Relaxed point defects in HfTi2Mo3C6 (P63/mcm)

Each is one defect in a periodic cell, named by the atoms that it adds and removes. Nearby atoms may have rearranged, and its site needn't be the most stable one. Unless it was free, the lattice is the bulk crystal's, which may come from another functional.

One C vacancy (C47Hf8Mo24Ti16), relaxed in r2SCAN:
95
Lattice="0 0 10.3781 10.5734 0 0 -5.2867 9.1568 0" pbc="T T T"
Hf 0.013 0 0.008
Ti 7.932 1.526 0.009
Ti 5.273 3.037 0.017
Ti -0.017 3.06 0.013
Hf 2.639 4.595 0.006
Hf 7.926 4.562 0.006
Ti -0.013 6.119 0.017
Ti 5.269 6.097 0.013
Ti 2.645 7.631 0.009
C 8.766 0 1.313
C 0.92 1.547 1.294
C 6.18 1.563 1.305
C -1.74 3.014 1.31
C 3.55 3.001 1.296
C 0.844 4.572 1.317
C 6.131 4.584 1.317
C 3.547 6.142 1.31
C -1.737 6.156 1.296
C -4.366 7.61 1.294
C 0.893 7.594 1.305
Mo 1.749 0 2.605
Mo 7.011 0 2.591
Mo -0.877 1.525 2.594
Mo 4.423 1.55 2.619
Mo 1.787 3.024 2.587
Mo 7.064 3.06 2.597
Mo -0.891 4.57 2.595
Mo 4.396 4.587 2.595
Mo -3.5 6.132 2.587
Mo 1.777 6.097 2.597
Mo -0.863 7.607 2.619
Mo 4.41 7.632 2.594
C 3.498 0 3.806
C 8.761 0 3.877
C 0.903 1.547 3.887
C 6.185 1.572 3.893
C -1.739 3.016 3.891
C 3.559 3.019 3.894
C 0.85 4.564 3.878
C 6.137 4.593 3.878
C -1.728 6.138 3.894
C 3.547 6.141 3.891
C -4.384 7.61 3.887
C 0.898 7.585 3.893
Hf 5.279 0 5.183
Hf 10.569 0 5.188
Ti 2.649 1.519 5.17
Ti 7.924 1.527 5.194
Ti 0.003 3.046 5.194
Ti 5.291 3.055 5.189
Hf -2.64 4.582 5.194
Hf 2.646 4.575 5.194
Ti 0.004 6.102 5.189
Ti 5.29 6.111 5.194
Ti -2.638 7.638 5.17
Ti 2.637 7.63 5.194
C 1.805 0 6.492
C 7.081 0 6.499
C 4.385 1.561 6.494
C 9.667 1.555 6.499
C 1.745 3.011 6.496
C 7.028 3.021 6.499
C -0.835 4.574 6.498
C 4.452 4.583 6.498
C -3.541 6.145 6.496
C 1.741 6.135 6.499
C -0.902 7.596 6.494
C 4.38 7.601 6.499
Mo 3.531 0 7.797
Mo 8.81 0 7.793
Mo 0.877 1.516 7.786
Mo 6.16 1.519 7.79
Mo -1.765 3.056 7.788
Mo 3.523 3.058 7.786
Mo 0.888 4.579 7.791
Mo 6.175 4.577 7.791
Mo -1.763 6.098 7.786
Mo 3.521 6.101 7.788
Mo -4.409 7.641 7.786
Mo 0.874 7.638 7.79
C 1.803 0 9.076
C 7.058 0 9.095
C 4.385 1.56 9.075
C 9.667 1.557 9.077
C 1.743 3.017 9.075
C 7.025 3.016 9.076
C -0.84 4.575 9.077
C 4.447 4.582 9.077
C -3.544 6.14 9.075
C 1.739 6.141 9.076
C -0.902 7.596 9.075
C 4.38 7.599 9.077
Ti 2.601 1.609 10.286
Ti -2.685 7.548 10.286
Hf 5.306 0 10.364
